Relaxed structures: BaTiO3/BaSnO3 on SrSnO3(001)

Each layer is strained to the substrate's lattice, and an alloy is one ordered cell. In a superlattice, the layers' middles were held while the interfaces relaxed.

Bulk BaSnO3, strained in its (001) plane, started from a⁻a⁻c⁺ tilts (BaSnO3), relaxed in r2SCAN:
{"group": "Pnma", "cell": {"a": 5.723, "b": 8.376, "c": 5.723}, "sites": [["Ba", "4c", 0.0001, 0.25, 0.5], ["O", "4c", 0, 0.75, 0.0003], ["O", "8d", 0.2493, 0.5002, 0.7493], ["Sn", "4a", 0, 0, 0]]}

Bulk BaSnO3, strained in its (001) plane, started from a⁻a⁻c⁻ tilts (BaSnO3), relaxed in r2SCAN:
{"group": "C2/c", "cell": {"a": 10.148, "b": 5.723, "c": 5.723, "beta": 124.33}, "sites": [["Ba", "4e", 0, 0.25, 0.75], ["O", "4e", 0, 0.2501, 0.25], ["O", "8f", 0.2499, 0.0098, 0.2401], ["Sn", "4d", 0.25, 0.25, 0.5]]}

A superlattice of the two layers (24 Ba, 72 O, 11 Sn and 13 Ti atoms), relaxed in r2SCAN:
120
Lattice="5.723 0 0 0 5.723 0 0 0 48.758" pbc="T T T"
Sn 0.002 0 0.067
O 1.469 1.465 0.076
O 4.258 1.469 0.077
Ti 2.867 2.862 0.082
O 1.469 4.257 0.076
O 4.258 4.254 0.076
Ba 2.861 0 2.105
O 5.722 0 2.125
Ba 0.001 2.862 2.105
O 2.862 2.861 2.077
Sn 0 0 4.207
O 1.433 1.43 4.195
O 4.294 1.432 4.196
Sn 2.862 2.861 4.187
O 1.43 4.291 4.194
O 4.291 4.293 4.196
O 0.001 0 6.288
Ba 2.862 0 6.286
Ba 0 2.861 6.286
O 2.86 2.861 6.284
Sn 0 0 8.376
O 1.427 1.435 8.377
O 4.288 1.427 8.374
Sn 2.861 2.861 8.376
O 1.435 4.296 8.377
O 4.296 4.288 8.374
Ba 2.861 0.001 10.47
O 5.721 0 10.47
Ba 0 2.862 10.47
O 2.863 2.861 10.47
Sn 0 0 12.564
O 1.427 1.435 12.562
O 4.288 1.427 12.565
Sn 2.861 2.861 12.564
O 1.435 4.296 12.562
O 4.296 4.288 12.565
O 0.002 0 14.658
Ba 0 2.861 14.658
O 2.86 2.862 14.658
Ba 2.862 5.722 14.658
Sn 0 0 16.749
O 1.443 1.418 16.749
O 4.304 1.442 16.748
Sn 2.862 2.861 16.749
O 1.419 4.28 16.749
O 4.281 4.304 16.748
O 0 0 18.84
Ba 2.862 0 18.841
Ba 0.001 2.861 18.84
O 2.862 2.861 18.84
Sn 5.722 0 20.932
O 1.42 1.441 20.93
O 4.282 1.42 20.931
Sn 2.861 2.861 20.932
O 1.438 4.299 20.929
O 4.3 4.285 20.93
O 0.022 0 23.035
Ba 2.835 0.001 23.015
O 2.883 2.861 23.035
Ba 5.697 2.861 23.015
Ti 5.587 0 25.002
O 4.354 1.398 25.002
O 1.493 1.463 25.002
Ti 2.725 2.862 25.002
O 1.491 4.259 25.002
O 4.352 4.326 25.002
Ba 2.86 0.001 26.988
O 5.718 0 26.985
O 2.857 2.862 26.985
Ba 5.722 2.861 26.988
O 1.364 1.395 28.968
O 4.225 1.466 28.968
Ti 2.996 2.862 28.967
O 1.364 4.327 28.968
O 4.226 4.257 28.968
Ti 0.135 5.722 28.967
Ba 2.885 0 30.965
O 5.701 0 30.955
Ba 0.024 2.861 30.965
O 2.84 2.862 30.955
Ti 0 0 32.927
O 1.431 1.431 32.927
O 4.292 1.431 32.928
Ti 2.861 2.861 32.927
O 1.431 4.292 32.927
O 4.292 4.292 32.928
O 0 0 34.906
Ba 2.861 0 34.906
Ba 0 2.861 34.906
O 2.861 2.861 34.906
Ti 0 0 36.885
O 1.431 1.431 36.885
O 4.292 1.431 36.885
Ti 2.861 2.861 36.885
O 1.431 4.292 36.885
O 4.292 4.292 36.885
O 0 0 38.864
Ba 2.862 0 38.864
Ba 0 2.862 38.864
O 2.862 2.862 38.864
Ti 5.595 0.001 40.843
O 4.362 1.396 40.851
O 1.496 1.461 40.852
Ti 2.73 2.862 40.863
O 1.497 4.261 40.852
O 4.363 4.327 40.852
O 0.003 0 42.839
Ba 2.867 0 42.831
Ba 0 2.862 42.832
O 2.867 2.862 42.827
Ti 0.14 0 44.796
O 1.374 1.399 44.814
O 4.231 1.466 44.818
Ti 2.998 2.861 44.837
O 1.374 4.324 44.814
O 4.231 4.257 44.818
Ba 2.886 0 46.802
O 5.699 0 46.766
Ba 0.032 2.862 46.802
O 2.846 2.861 46.809
